Relaxed structures: amorphous SiO2/HfO2 with an oxide layer of 75% Nd and 25% Hg

Each slab has the added oxide between SiO2 below and HfO2 above. Learned potentials melted, quenched and relaxed it. DFT then relaxed only its middle, for up to 12 steps.

A slab (Hf24Hg2Nd6O107Si24), relaxed in r2SCAN:
163
Lattice="10.5 0 0 0 10.5 0 0 0 30" pbc="T T F"
O 1.678 7.81 5.464
O 2.26 10.498 5.697
O 1.025 2.388 5.907
O 9.948 6.637 5.929
O 1.518 5.007 5.962
O 4.038 8.484 6.116
O 7.526 5.428 6.235
Si 1.042 6.544 6.246
Si 2.509 8.99 6.222
Si 2.102 1.363 6.572
O 3.497 2.172 6.562
O 5.747 3.474 6.637
O 5.216 6.1 6.597
O 5.687 0.768 6.722
Si 0.705 3.779 6.682
O 9.637 4.157 6.655
Si 9.001 5.64 6.784
Si 6.244 4.941 7.083
Si 4.938 7.596 7.125
Si 4.978 2.168 7.177
O 6.199 8.6 7.397
O 1.365 6.654 7.845
O 2.074 9.091 7.775
Si 6.011 10.142 7.863
O 1.629 1.094 8.121
O 0.963 3.523 8.284
O 8.922 6.267 8.276
O 7.383 0.137 8.531
O 4.189 7.248 8.493
O 9.574 1.588 8.58
O 6.573 4.87 8.69
O 4.911 2.234 8.82
Si 1.471 7.997 8.77
Si 0.591 2.062 8.924
O 4.709 10.22 8.889
O 10.448 8.305 9.197
Si 8.236 1.189 9.399
O 7.488 2.619 9.456
O 3.438 4.939 9.609
Si 9.448 7.065 9.611
Si 3.573 6.594 9.825
Si 4.653 1.026 9.861
Si 7.082 4.057 9.971
O 2.324 7.588 10.089
O 10.414 5.943 10.402
O 0.682 1.954 10.519
O 8.415 7.62 10.675
O 3.332 1.252 10.765
O 8.329 0.65 10.942
O 5.839 1.075 10.906
O 8.272 4.599 10.924
O 5.825 4.183 10.994
Si 4.281 4.673 10.998
O 4.345 6.316 11.275
Si 9.709 5.079 11.558
Si 7.084 1.107 11.951
O 3.651 3.602 12.018
Si 0.459 2.252 12.087
O 0.086 3.835 12.148
Si 3.357 2.004 12.218
O 7.225 2.468 12.721
O 1.876 1.987 12.842
O 9.942 1.333 12.912
O 9.354 5.873 12.907
Nd 8.576 8.255 12.893
O 6.633 10.31 12.904
O 4.308 1.217 13.247
Nd 6.984 4.742 13.402
O 6.946 7.101 13.602
Si 5.295 0.086 13.902
O 4.585 9.243 14.386
Hg 0.15 0.461 14.586
O 5.121 5.201 14.601
O 10.235 7.756 14.668
O 2.41 5.483 14.788
Nd 0.111 5.273 15.025
O 6.023 0.914 15.137
O 8.469 9.742 15.111
O 8.25 4.549 15.262
Hg 2.064 8.003 15.296
Si 3.803 5.049 15.542
Nd 5.913 7.566 15.519
Si 7.301 0.107 15.905
O 10.432 3.167 16.206
O 0.762 9.899 16.21
O 3.756 3.643 16.35
Hf 9.607 8.405 16.535
O 8.041 1.367 16.631
O 4.083 6.392 16.57
O 7.959 7.25 16.72
O 6.532 9.473 16.725
Hf 8.556 3.451 16.831
O 0.714 6.952 16.839
Nd 4.591 1.839 17.488
Nd 0.679 1.319 17.844
O 6.698 2.957 18.095
O 9.041 4.985 18.231
O 9.325 10.244 18.279
O 2.762 0.505 18.355
O 6.093 5.415 18.412
O 9.399 2.502 18.567
O 2.507 5.318 18.55
Hf 4.295 6.446 18.614
O 9.677 7.652 18.575
Hf 7.714 6.688 18.734
O 6.016 0.466 18.76
O 2.875 7.933 18.831
O 5.693 7.87 18.819
Hf 7.82 1.308 18.891
Hf 1.079 6.799 18.903
O 4.307 3.002 19.535
O 1.017 2.986 19.674
Hf 6.16 3.992 19.901
Hf 2.474 9.695 19.895
Hf 2.617 4.004 20.043
Hf 9.557 3.958 19.982
Hf 9.598 9.198 20.022
Hf 6.115 9.434 20.006
O 7.809 8.14 20.137
O 0.723 0.214 20.346
O 0.905 8.246 20.25
O 7.764 2.805 20.386
O 0.65 5.438 20.412
O 7.825 5.386 20.432
O 7.891 0.083 20.507
O 4.352 5.454 20.458
O 4.294 10.201 20.55
O 2.551 4.212 22.122
O 6.053 4.212 22.123
O 9.553 4.214 22.125
O 2.553 9.462 22.111
O 6.05 9.464 22.111
O 9.553 9.467 22.109
O 2.551 1.488 22.305
O 6.052 1.489 22.309
O 9.552 1.493 22.307
O 2.553 6.736 22.316
O 6.053 6.737 22.315
O 9.553 6.739 22.305
Hf 0.801 0.374 22.593
Hf 4.301 0.372 22.591
Hf 7.802 0.375 22.592
Hf 0.801 5.622 22.606
Hf 4.302 5.622 22.607
Hf 7.803 5.621 22.607
Hf 2.552 2.954 23.701
Hf 6.052 2.954 23.703
Hf 9.552 2.955 23.705
Hf 2.553 8.21 23.698
Hf 6.053 8.211 23.697
Hf 9.553 8.209 23.692
O 0.802 1.805 24.124
O 4.3 1.806 24.122
O 7.802 1.805 24.125
O 0.803 4.248 24.078
O 4.301 4.247 24.076
O 7.801 4.247 24.079
O 0.797 7.06 24.127
O 4.303 7.061 24.13
O 7.806 7.061 24.127
O 0.801 9.5 24.064
O 4.3 9.501 24.065
O 7.799 9.5 24.061

A slab (Hf24Hg2Nd6O107Si24), relaxed in r2SCAN:
163
Lattice="10.5 0 0 0 10.5 0 0 0 30" pbc="T T F"
O 0.426 2.668 5.439
O 5.72 2.302 5.504
O 3.056 2.138 5.561
O 8.345 2.953 5.592
O 6.562 4.777 6.07
Si 6.883 3.196 6.199
Si 9.728 3.36 6.3
Si 4.426 1.811 6.352
Si 1.737 2.535 6.395
O 10.031 4.957 6.425
O 4.343 6.039 6.394
O 3.531 8.483 6.472
O 1.696 6.511 6.573
O 4.562 0.267 6.729
Si 3.181 6.99 6.974
Si 5.746 5.693 7.119
O 1.871 3.975 7.163
Si 0.891 5.282 7.265
O 1.403 1.349 7.471
O 6.633 6.939 7.607
Si 4.098 9.515 7.595
O 4.299 2.592 7.775
O 6.863 2.815 7.794
O 9.836 2.84 7.854
O 9.449 0.381 8.329
Si 0.095 1.511 8.427
O 5.412 4.876 8.48
O 5.341 8.984 8.484
Si 5.512 3.273 8.594
O 3.284 7.019 8.609
O 7.892 8.933 8.656
O 2.936 9.624 8.747
O 0.522 5.616 8.803
Si 6.588 8.017 8.811
Si 9.272 9.418 9.187
O 9.913 7.871 9.257
Si 3.061 8.29 9.674
O 0.602 1.882 9.942
Si 10.099 6.371 9.876
O 5.557 2.638 10.059
O 6.424 7.338 10.22
O 8.86 5.329 10.297
O 1.64 8.338 10.434
O 9.389 9.976 10.679
O 4.088 8.401 10.895
O 0.251 6.487 11.375
Si 0.679 2.326 11.507
Si 6.079 2.485 11.556
O 7.399 3.457 11.742
Si 8.748 4.425 11.684
O 10.045 3.471 11.824
Si 1.153 7.746 11.841
O 6.523 1.006 12.024
O 2.144 2.859 11.991
Hg 7.148 6.743 11.977
Si 9.869 10.172 12.191
O 0.275 0.998 12.363
O 4.868 2.927 12.53
O 0.236 8.863 12.623
Hf 4.266 8.255 12.822
O 2.298 7.398 12.892
O 6.199 8.99 12.946
O 8.463 5.41 12.988
Si 3.329 2.971 13.143
O 8.544 10.274 13.072
Si 6.916 10.412 13.217
O 4.951 6.449 13.269
O 3.328 4.39 13.909
O 3.473 9.605 14.017
O 3.145 1.73 14.13
Si 4.386 5.507 14.51
O 6.665 0.539 14.663
Nd 7.271 2.845 14.684
Si 3.09 0.361 15.024
O 5.747 4.846 15.116
Nd 1.311 8.174 15.101
O 9.51 8.562 15.245
Nd 8.373 6.564 15.379
O 3.574 6.479 15.524
O 1.625 10.485 15.601
Hg 9.399 10.46 15.806
O 9.18 1.94 15.913
O 0.097 6.256 15.943
O 8.271 4.311 16.079
O 4.066 0.406 16.29
O 6.297 2.619 16.618
Hf 6.357 4.59 17.218
O 7.193 6.478 17.236
O 1.987 8.155 17.203
Nd 6.157 0.406 17.344
Hf 9.129 3.059 17.615
Si 0.194 6.208 17.559
Hf 3.336 6.72 17.632
O 4.614 5.155 17.933
O 1.61 5.568 18.073
Nd 2.642 10.196 18.134
O 9.778 4.998 18.177
O 4.405 8.275 18.232
O 10.177 7.576 18.278
O 7.545 9.286 18.495
O 8.115 1.602 18.607
O 0.355 2.675 18.803
O 7.537 4.068 18.752
O 4.654 0.169 19.055
O 4.34 2.97 19.134
O 0.571 10.169 19.294
Nd 7.934 6.97 19.465
O 3.21 6.484 19.736
Hf 0.687 4.622 19.908
Hf 4.378 4.794 20.017
O 5.744 6.404 20.137
Hf 4.497 8.044 20.238
Hf 0.607 8.209 20.153
Hf 7.813 10.199 20.215
O 2.518 1.106 20.432
Hf 0.558 1.372 20.362
Hf 4.437 1.594 20.447
Hf 7.73 2.755 20.379
O 10.434 6.324 20.403
O 6.459 1.171 20.599
O 2.54 8.831 20.676
O 9.552 3.748 20.812
O 2.471 4.123 20.784
O 9.317 8.839 20.789
O 6.196 9.016 20.849
O 9.166 1.077 20.867
O 5.998 3.775 20.912
O 0.772 2.475 22.465
O 4.274 2.475 22.462
O 7.782 2.473 22.466
O 0.771 7.727 22.455
O 4.273 7.728 22.456
O 7.777 7.722 22.457
O 0.771 10.254 22.649
O 7.775 10.25 22.647
O 0.77 5.001 22.657
O 4.271 5 22.659
O 7.774 5 22.658
O 4.276 10.254 22.651
Hf 2.519 3.886 22.948
Hf 6.022 3.888 22.949
Hf 2.521 9.139 22.935
Hf 6.024 9.137 22.939
Hf 9.523 9.133 22.935
Hf 9.522 3.883 22.952
Hf 0.771 1.218 24.045
Hf 4.274 1.222 24.044
Hf 7.775 1.216 24.044
Hf 0.77 6.475 24.041
Hf 4.27 6.476 24.042
Hf 7.773 6.473 24.044
O 2.524 2.513 24.419
O 6.022 2.514 24.419
O 9.523 2.51 24.427
O 2.519 7.767 24.408
O 6.018 7.768 24.414
O 9.522 7.765 24.413
O 2.522 0.072 24.464
O 6.027 0.072 24.467
O 9.521 0.067 24.465
O 2.519 5.326 24.472
O 6.022 5.328 24.471
O 9.52 5.324 24.475

A slab (Hf24Hg2Nd6O107Si24), relaxed in r2SCAN:
163
Lattice="10.5 0 0 0 10.5 0 0 0 29" pbc="T T F"
O 8.34 2.939 5.104
O 9.342 5.638 5.343
O 2.795 9.296 5.534
O 4.373 0.968 5.692
O 0.444 3.66 5.702
O 0.24 7.899 5.668
Si 9.357 4.074 5.79
O 2.63 5.498 5.808
O 7.881 7.636 6.064
O 5.598 9.187 6.114
O 5.832 3.13 6.232
Si 9.432 7.019 6.211
Si 4.148 9.952 6.239
O 2.979 3.093 6.309
Si 1.805 4.212 6.434
O 5.072 6.774 6.402
Si 1.552 8.604 6.407
Si 4.413 2.364 6.54
Si 7.42 2.819 6.512
Si 6.339 7.835 6.678
Si 3.541 6.37 6.857
O 8.438 3.956 7.188
O 2.469 7.542 7.271
O 0.802 9.751 7.27
O 7.462 1.465 7.445
O 9.897 6.681 7.751
O 3.784 10.035 7.832
O 1.189 4.68 7.891
O 4.423 2.023 8.129
O 3.766 5.393 8.132
O 6.7 7.83 8.256
Si 0.62 0.262 8.51
O 9.77 1.144 8.496
O 1.883 1.278 8.51
Si 3.447 0.871 8.694
Si 0.252 5.694 8.752
Si 8.202 1.289 8.9
O 7.592 10.34 9.302
Si 3.283 5.829 9.638
O 1.675 6.255 9.627
Si 6.128 7.276 9.699
O 9.707 5.364 9.895
O 7.057 5.957 9.944
O 4.526 6.95 9.927
O 0.44 9.985 9.944
O 7.931 2.295 10.078
O 3.669 0.525 10.247
O 3.523 4.586 10.672
Si 8.378 5.56 10.776
O 6.569 8.406 10.791
Si 7.225 9.895 10.796
O 5.947 3.599 11.015
O 6.013 0.349 11.352
Si 7.356 2.924 11.465
Si 10.36 10.219 11.457
O 8.353 4.19 11.62
O 8.66 9.969 11.596
Si 4.424 0.7 11.657
Si 4.518 3.817 11.713
O 0.223 1.237 11.989
O 4.125 2.255 12.134
O 8.422 6.561 12.069
O 0.424 9.122 12.459
O 7.334 2.04 12.774
O 3.961 10.2 12.859
O 4.542 4.57 13.137
Si 8.526 5.712 13.495
Si 0.478 1.611 13.591
O 10.169 5.752 13.675
Hg 5.639 9.563 13.849
O 0.172 3.203 13.921
O 2.032 1.457 14.014
O 7.897 4.378 14.149
Nd 9.54 8.709 14.109
O 9.847 0.664 14.333
Hg 5.339 6.48 14.412
O 7.888 6.845 14.534
Si 0.388 4.632 14.636
O 7.457 9.723 14.618
Nd 7.651 1.487 14.868
Nd 3.805 3.141 14.876
O 1.969 5.058 14.914
O 0.978 8.128 15.349
O 3.874 7.963 15.378
Nd 2.372 10.163 15.502
O 5.307 1.611 15.622
O 5.206 4.802 15.845
Hf 2.309 6.801 15.952
O 10.17 4.818 16.061
Nd 7.779 5.013 16.302
O 0.951 1.077 16.393
O 3.886 10.445 17.504
O 6.638 10.408 17.493
O 3.858 3.148 17.63
O 6.49 3.256 17.58
O 3.663 6.428 17.597
O 6.444 6.459 17.579
Nd 5.241 8.465 17.581
O 1.671 9.322 17.595
O 9.062 3.143 17.685
O 1.164 6.588 17.669
Hf 5.283 1.452 17.822
O 9.114 6.628 17.796
O 9.437 10.094 17.813
O 1.146 3.256 17.875
Hf 10.493 1.52 17.956
Hf 5.109 4.856 17.999
Hf -0.001 4.865 18.18
Hf 10.492 8.333 18.201
Hf 2.669 10.069 19.222
Hf 7.851 10.207 19.196
O 1.44 1.223 19.332
Hf 2.593 3.075 19.28
Hf 7.763 3.116 19.315
Hf 7.721 6.693 19.311
O 6.738 8.456 19.327
O 6.626 1.433 19.445
Hf 2.549 6.649 19.356
O 6.641 4.891 19.485
O 1.436 4.948 19.622
O 3.928 8.373 19.598
O 3.963 1.401 19.659
O 9.155 1.421 19.716
O 9.186 4.84 19.731
O 3.944 4.858 19.71
O 1.322 8.28 19.73
O 9.181 8.369 19.76
O 2.804 3.128 21.398
O 8.055 3.128 21.388
O 2.805 6.627 21.399
O 8.056 6.628 21.388
O 2.804 10.13 21.399
O 8.054 10.129 21.389
O 0.082 3.125 21.589
O 5.329 3.124 21.594
O 0.083 6.625 21.587
O 5.33 6.623 21.592
O 0.081 10.124 21.59
O 5.329 10.124 21.594
Hf 4.216 1.375 21.886
Hf 9.469 1.374 21.874
Hf 4.216 4.873 21.885
Hf 9.468 4.875 21.873
Hf 4.218 8.374 21.884
Hf 9.469 8.374 21.873
Hf 1.551 3.123 22.981
Hf 6.806 3.123 22.975
Hf 1.551 6.623 22.981
Hf 6.805 6.623 22.974
Hf 1.552 10.123 22.981
Hf 6.806 10.123 22.976
O 8.099 1.377 23.346
O 8.098 4.876 23.344
O 8.098 8.375 23.343
O 0.405 1.374 23.401
O 2.846 1.377 23.358
O 5.659 1.373 23.407
O 0.404 4.875 23.403
O 2.846 4.874 23.357
O 5.658 4.874 23.406
O 0.404 8.373 23.403
O 2.846 8.376 23.355
O 5.658 8.373 23.406

A slab (Hf24Hg2Nd6O107Si24), relaxed in r2SCAN:
163
Lattice="10.5 0 0 0 10.5 0 0 0 29" pbc="T T F"
O 6.88 1.986 5.071
O 9.453 3.037 5.061
O 0.9 5.006 5.164
O 8.8 5.603 5.285
O 7.811 8.13 5.306
O 8.746 0.333 5.444
O 3.539 5.602 5.462
Si 8.409 1.913 5.647
O 6.226 5.941 5.564
O 4.389 0.881 5.723
Si 9.922 4.499 5.681
O 1.839 7.519 5.675
O 4.967 3.49 5.77
Si 2.026 5.938 5.928
Si 7.684 6.596 5.907
Si 5.539 1.998 5.994
O 10.185 8.838 5.994
O 2.057 10.131 5.976
Si 4.941 5.082 6.081
Si 8.664 9.329 6.054
Si 1.22 8.806 6.418
Si 3.386 0.126 6.765
O 8.416 2.32 7.218
O 10.035 4.465 7.31
O 5.978 1.661 7.54
O 1.813 5.718 7.529
O 7.998 6.759 7.522
O 3.985 9.291 7.451
O 8.048 9.364 7.575
O 4.933 5.23 7.684
O 3.024 1.074 8.008
O 1.264 8.725 8.039
O 1.68 3.224 8.107
Si 0.859 4.606 8.224
O 5.887 7.891 8.233
Si 7.259 2.281 8.333
Si 7.469 8.053 8.374
Si 4.512 8.521 8.752
Si 2.715 2.329 8.935
O 6.652 3.684 8.923
Si 5.198 4.448 9.104
O 3.279 7.46 9.163
O 4.019 3.242 9.386
Si 1.75 8.029 9.353
O 7.845 1.414 9.551
O 0.429 4.606 9.791
O 0.621 7.037 9.878
O 8.093 8.178 9.883
O 4.866 9.229 10.122
O 2.057 1.777 10.304
O 5.047 5.338 10.426
O 1.929 9.158 10.512
Si 0.727 5.753 10.896
Si 8.381 1.325 11.063
O 9.985 1.625 11.116
O 2.278 5.732 11.368
Si 8.416 8.73 11.384
Si 1.033 1.823 11.582
Nd 3.843 7.67 11.64
O 10.03 8.858 11.649
O 7.945 10.316 11.646
Si 1.05 9.32 11.865
O 7.567 2.405 11.962
Nd 3.657 4.033 12.042
O 10.36 5.82 12.217
O 1.291 0.361 12.378
O 1.475 3.055 12.454
O 7.651 7.94 12.536
O 1.942 8.489 12.94
O 5.789 3.821 13.18
O 3.953 6.004 13.259
O 4.557 9.337 13.262
Si 6.994 2.757 13.411
Hg 8.721 5.777 13.732
Nd 1.599 6.184 14.024
O 3.234 1.658 14.083
Nd 6.824 9.464 14.105
Hf 2.93 10.106 14.124
Hg 5.894 5.79 14.168
O 6.394 1.481 14.274
O 8.208 3.331 14.312
O 10.039 7.1 14.844
O 2.54 4.25 14.872
O 9.066 10.119 14.919
Si 2.437 2.657 15.13
O 6.609 7.199 15.402
O 1.441 9.523 15.461
O 1.032 2.12 15.705
O 2.62 7.098 15.921
Hf 10.056 8.719 15.924
O 3.958 10.072 15.854
Hf 5.255 1.379 16.139
Nd 8.785 1.568 16.115
O 6.797 10.43 16.211
O 3.395 2.483 16.506
O 6.372 2.897 16.828
Si 6.468 6.624 16.949
O 5.25 5.486 17.091
Hf 2.555 8.896 17.113
Nd 2.914 5.333 17.228
O 8.684 8.591 17.441
O 7.662 5.798 17.611
O 0.694 8.256 17.645
O 10.476 0.817 17.653
Hf 1.649 1.977 17.815
O 0.973 4.022 17.806
O 6.007 7.964 17.787
O 5.316 0.649 17.981
Hf 6.983 9.819 18.209
O 2.694 0.153 18.305
O 8.027 1.065 18.284
Hf 6.527 4.086 18.471
O 3.235 7.459 18.492
O 8.425 3.707 18.815
O 3.022 2.665 19.135
Hf 9.844 8.07 19.203
Hf 10.181 4.259 19.325
Hf 9.576 0.663 19.459
Hf 4.223 1.223 19.502
Hf 4.889 7.618 19.483
O 0.107 6.187 19.736
O 8.362 9.456 19.729
O 0.342 2.377 19.811
O 5.745 2.647 19.785
O 5.793 5.907 19.809
O 5.579 9.509 19.86
O 0.407 9.598 19.887
O 4.476 0.803 21.521
O 9.725 0.8 21.517
O 4.475 4.3 21.522
O 9.724 4.295 21.513
O 4.475 7.8 21.52
O 9.723 7.799 21.513
O 1.756 0.799 21.712
O 7.006 0.805 21.715
O 1.755 4.302 21.709
O 7.004 4.303 21.715
O 1.754 7.8 21.713
O 7.004 7.803 21.721
Hf 0.64 2.55 21.994
Hf 5.89 2.553 22.004
Hf 0.642 6.048 21.995
Hf 5.892 6.052 22.005
Hf 0.642 9.55 21.997
Hf 5.893 9.554 22.003
Hf 3.228 0.8 23.104
Hf 8.479 0.802 23.104
Hf 3.226 4.3 23.104
Hf 8.48 4.3 23.102
Hf 3.229 7.799 23.105
Hf 8.482 7.8 23.105
O 4.526 2.55 23.481
O 2.083 2.552 23.52
O 7.335 2.553 23.529
O 9.778 2.551 23.474
O 2.083 6.05 23.526
O 9.778 6.048 23.47
O 4.526 6.051 23.48
O 7.337 6.051 23.531
O 4.526 9.55 23.477
O 9.778 9.545 23.473
O 2.084 9.551 23.527
O 7.336 9.556 23.531

A slab (Hf24Hg2Nd6O107Si24), relaxed in r2SCAN:
163
Lattice="10.5 0 0 0 10.5 0 0 0 30" pbc="T T F"
O 8.882 0.385 5.359
O 0.942 1.291 5.453
O 3.593 0.827 5.586
O 0.524 9.231 5.582
O 6.196 0.616 5.672
O 0.556 6.672 5.814
Si 10.387 0.167 5.939
O 2.601 3.229 6.095
Si 7.65 1.052 6.205
Si 2.325 1.642 6.195
O 7.774 2.646 6.152
O 9.667 4.363 6.311
O 2.803 8.039 6.318
Si 1.197 8.036 6.435
O 5.389 7.23 6.501
Si 4.857 0.524 6.57
O 7.023 5.058 6.575
Si 8.195 3.984 6.931
O 4.294 5.002 6.906
Si 0.125 5.529 6.88
Si 5.708 5.776 7.163
Si 4.173 8.086 7.179
Si 2.924 4.26 7.31
O 4.696 9.592 7.271
O 10.269 0.291 7.55
O 1.544 5.079 7.54
O 7.701 0.554 7.757
O 2.305 1.253 7.799
O 4.858 1.587 7.828
O 9.619 6.216 7.974
O 0.794 8.129 8.032
O 8.339 3.732 8.528
O 8.791 8.791 8.454
Si 8.999 10.402 8.46
Si 3.509 1.893 8.705
O 3.242 3.494 8.715
O 3.883 7.493 8.673
Si 9.894 7.629 8.71
O 5.988 5.991 8.751
Si 5.014 6.93 9.691
O 9.415 0.194 9.992
O 3.513 1.296 10.188
Si 8.33 3.619 10.154
O 10.129 7.366 10.265
O 5.879 8.106 10.367
O 9.822 4.139 10.559
O 8.131 2.142 10.744
O 7.022 4.293 10.907
O 4.013 6.479 10.885
O 2.043 4.623 11.014
Si 8.447 0.648 11.225
O 7.175 10.144 11.207
Si 4.235 1.154 11.641
O 5.638 1.958 11.641
Si 0.526 4.402 11.629
Si 5.989 9.153 11.61
Si 3.374 5.247 11.694
Si 9.851 7.129 11.822
O 4.59 10.039 11.754
Si 6.047 3.484 12.001
O 4.596 4.259 11.952
O 8.319 7.074 12.206
O 0.132 5.802 12.342
O 0.17 8.355 12.6
O 9.105 0.574 12.68
O 0.648 3.198 12.681
O 3.246 1.614 12.808
Hg 2.49 8.365 12.767
O 2.901 5.971 13.092
O 6.041 8.401 13.058
O 6.712 3.639 13.46
Nd 6.895 6.024 13.641
Hf 10.068 9.777 13.928
Hf 1.834 2.384 14.004
O 1.114 0.492 14.18
O 3.219 9.151 14.501
O 3.219 3.927 14.563
Si 3.354 5.603 14.652
Hf 5.252 9.229 14.794
O 5.752 0.553 14.925
O 4.869 6.098 14.908
O 8.609 9.935 15.206
O 8.25 6.082 15.318
Nd 7.671 1.597 15.475
O 0.527 3.395 15.476
Hg 4.912 3.326 15.602
O 0.431 8.898 15.644
O 2.305 6.211 15.694
Hf 2.122 10.046 16.038
O 2.18 1.577 16.147
O 6.328 8.472 16.201
Nd 10.338 5.867 16.394
O 10.028 1.285 16.674
Si 0.773 2.328 16.71
O 6.358 2.806 16.861
O 3.959 9.601 16.861
Hf 9.538 9.71 17.144
Nd 6.886 6.316 17.315
O 7.674 0.225 17.517
O 4.869 5.133 17.828
O 8.749 7.926 17.758
O 8.786 4.971 17.857
Nd 3.446 6.867 17.858
Hf 5.757 9.662 17.925
O 1.183 9.798 17.863
O 1.177 3.063 18.059
O 1.139 6.361 18.137
O 5.473 7.88 18.592
Nd 4.656 3 18.851
O 5.692 0.924 18.961
O 9.456 10.018 19.235
O 9.304 2.472 19.433
Hf 7.801 1.064 19.485
Hf 8.508 4.345 19.71
Hf 8.482 8.14 19.806
O 2.769 1.334 19.85
O 7.486 6.301 19.892
O 2.55 7.986 19.89
Hf 1.009 9.705 19.916
O 6.835 3.018 19.961
O 2.645 4.62 19.956
O 7.049 9.626 20.022
Hf 0.947 2.74 20.061
Hf 1.17 6.198 20.072
O 10.422 7.895 20.332
O 10.404 4.645 20.363
O 0.464 0.955 20.663
O 4.539 2.854 21.218
O 4.59 6.331 21.199
O 4.534 9.819 21.251
O 7.882 1.088 21.629
Hf 3.513 1.046 21.735
O 7.935 4.532 21.746
Hf 3.541 4.614 21.834
Hf 3.575 8.095 21.786
O 7.922 8.055 21.78
O 2.083 9.767 21.799
O 2.059 2.896 21.857
O 2.141 6.34 21.896
Hf 6.456 2.827 22.098
Hf 6.456 6.33 22.098
Hf 6.456 9.828 22.101
O 5.566 1.077 22.723
O 5.568 4.578 22.716
O 5.566 8.078 22.725
O 10.041 2.818 22.754
O 10.041 6.323 22.757
O 10.04 9.822 22.766
Hf 8.978 1.076 23.471
Hf 8.98 4.576 23.458
Hf 8.978 8.076 23.466
O 2.619 1.074 23.644
O 2.621 4.578 23.642
Hf 1.292 2.823 23.691
Hf 1.293 6.324 23.693
O 2.623 8.076 23.654
Hf 1.293 9.821 23.696
O 7.764 2.825 23.817
O 7.762 6.32 23.813
O 7.762 9.822 23.824
O 0.253 1.076 24.54
O 0.253 4.571 24.53
O 0.252 8.07 24.538

A slab (Hf24Hg2Nd6O107Si24), relaxed in r2SCAN:
163
Lattice="10.5 0 0 0 10.5 0 0 0 29" pbc="T T F"
O 8.595 2.858 5.022
O 0.786 3.398 5.198
O 10.207 0.818 5.287
O 5.875 2.416 5.344
O 2.65 5.409 5.361
O 3.262 2.797 5.497
Si 10.053 2.413 5.625
O 3.583 8.041 5.57
O 1.741 9.798 5.563
O 4.184 0.282 5.783
Si 7.246 3.088 5.923
Si 2.167 3.931 5.902
Si 4.482 1.883 6.028
O 9.866 8.601 5.981
O 5.073 6.066 6.135
Si 0.245 10.005 6.097
O 7.181 4.684 6.206
Si 3.532 6.531 6.175
O 7.477 7.368 6.172
Si 3.209 9.513 6.158
Si 6.567 6.095 6.709
Si 8.673 8.107 7.005
O 10.048 2.59 7.235
O 7.49 2.323 7.333
O 2.063 4.099 7.536
O 4.572 2.184 7.617
O 2.935 6.519 7.695
O 0.291 10.341 7.687
O 3.147 9.309 7.76
O 8.343 9.506 7.799
Si 8.811 2.454 8.255
O 6.499 6.269 8.33
O 8.938 7.068 8.274
Si 2.335 5.307 8.607
Si 9.527 10.202 8.697
Si 4.205 3.004 9.058
O 3.668 4.569 9.137
O 8.965 1.145 9.162
O 9.09 3.743 9.174
Si 3.156 8.984 9.339
Si 7.825 6.631 9.352
O 0.962 5.329 9.508
O 1.652 8.443 9.698
O 3.111 2.187 9.908
O 4.126 7.783 9.9
O 5.545 3.406 9.976
Si 10.04 4.697 10.059
O 9.837 9.463 10.073
O 3.454 10.319 10.141
O 8.944 5.855 10.358
O 7.233 7.652 10.44
Si 0.711 9.103 10.825
Si 2.749 1.039 11.072
Si 5.401 4.422 11.276
O 4.182 5.52 11.383
Si 4.144 7.148 11.398
O 10.284 3.969 11.516
O 6.71 5.364 11.562
O 1.478 10.349 11.571
O 1.671 2.13 11.915
Si 6.891 7.007 11.916
O 0.302 8.124 12.041
O 2.922 7.736 12.246
O 3.882 1.053 12.271
O 5.434 7.615 12.271
O 5.279 3.403 12.514
Si 0.368 2.788 12.562
O 9.725 1.717 13.019
Si 1.506 7.545 13.021
O 7.937 7.196 13.08
Si 4.647 2.103 13.219
O 1.137 6.023 13.178
Nd 9.457 5.536 13.299
Nd 1.024 0.235 13.997
O 5.821 1.275 14.01
O 0.727 3.435 14.008
O 1.57 8.535 14.299
O 3.701 2.579 14.462
Hg 2.409 4.612 14.698
Nd 7.935 1.734 14.811
O 8.312 4.016 14.787
O 9.508 10.254 15.381
O 2.857 0.163 15.453
O 9.836 6.281 15.476
O 2.935 6.3 15.729
Nd 3.656 8.44 15.714
Hg 8.475 8.622 15.804
Hf 4.562 1.293 15.867
O 5.511 10.029 16.179
Hf 8.422 5.212 16.338
O 6.267 2.457 16.395
O 7.189 6.865 16.47
Nd 1.076 6.454 17.231
O 2.213 8.485 17.491
O 2.078 4.434 17.8
O 9.819 4.65 17.787
Nd 0.571 10.108 17.776
O 4.497 1.336 17.93
O 1.898 1.516 17.91
O 9.739 1.672 17.876
O 7.238 4.705 17.931
O 4.687 8.094 17.908
O 9.9 8.081 17.872
O 4.819 4.789 18.127
Hf 5.786 9.948 18.208
Hf 6.022 6.523 18.347
Hf 5.996 2.996 18.365
Hf 0.78 3.067 18.412
O 7.029 0.956 18.583
O 7.162 8.615 18.587
O 2.226 6.526 19.391
Hf 3.211 8.256 19.433
Hf 8.677 1.422 19.548
Hf 3.301 4.786 19.488
Hf 8.838 8.072 19.543
Hf 3.168 1.269 19.552
Hf 8.648 4.796 19.574
O 2.113 10.004 19.647
O 7.464 6.441 19.736
O 7.46 3.099 19.785
O 2.12 3.044 19.943
O 4.677 10.008 19.921
O 9.61 10.043 19.86
O 4.663 2.935 19.971
O 9.973 3.091 20.035
O 9.952 6.404 20.042
O 4.709 6.565 20.003
O 3.51 1.262 21.665
O 8.761 1.268 21.659
O 3.506 4.765 21.663
O 8.755 4.767 21.66
O 3.509 8.265 21.666
O 8.758 8.259 21.663
O 0.786 1.26 21.861
O 6.038 1.262 21.852
O 0.784 4.762 21.865
O 6.034 4.762 21.853
O 0.786 8.256 21.864
O 6.035 8.262 21.854
Hf 4.92 3.011 22.144
Hf 10.171 3.011 22.147
Hf 4.919 6.512 22.142
Hf 4.919 10.012 22.147
Hf 10.173 10.009 22.146
Hf 10.169 6.509 22.152
Hf 7.507 1.262 23.242
Hf 7.504 4.761 23.244
Hf 7.505 8.261 23.245
Hf 2.257 1.259 23.25
Hf 2.258 4.76 23.251
Hf 2.257 8.258 23.253
O 3.55 3.011 23.616
O 8.798 3.014 23.615
O 3.553 6.512 23.619
O 8.799 6.511 23.624
O 3.551 10.014 23.622
O 8.799 10.014 23.613
O 1.109 3.01 23.677
O 6.357 3.012 23.67
O 1.11 6.509 23.683
O 6.358 6.512 23.668
O 1.108 10.008 23.675
O 6.358 10.012 23.671
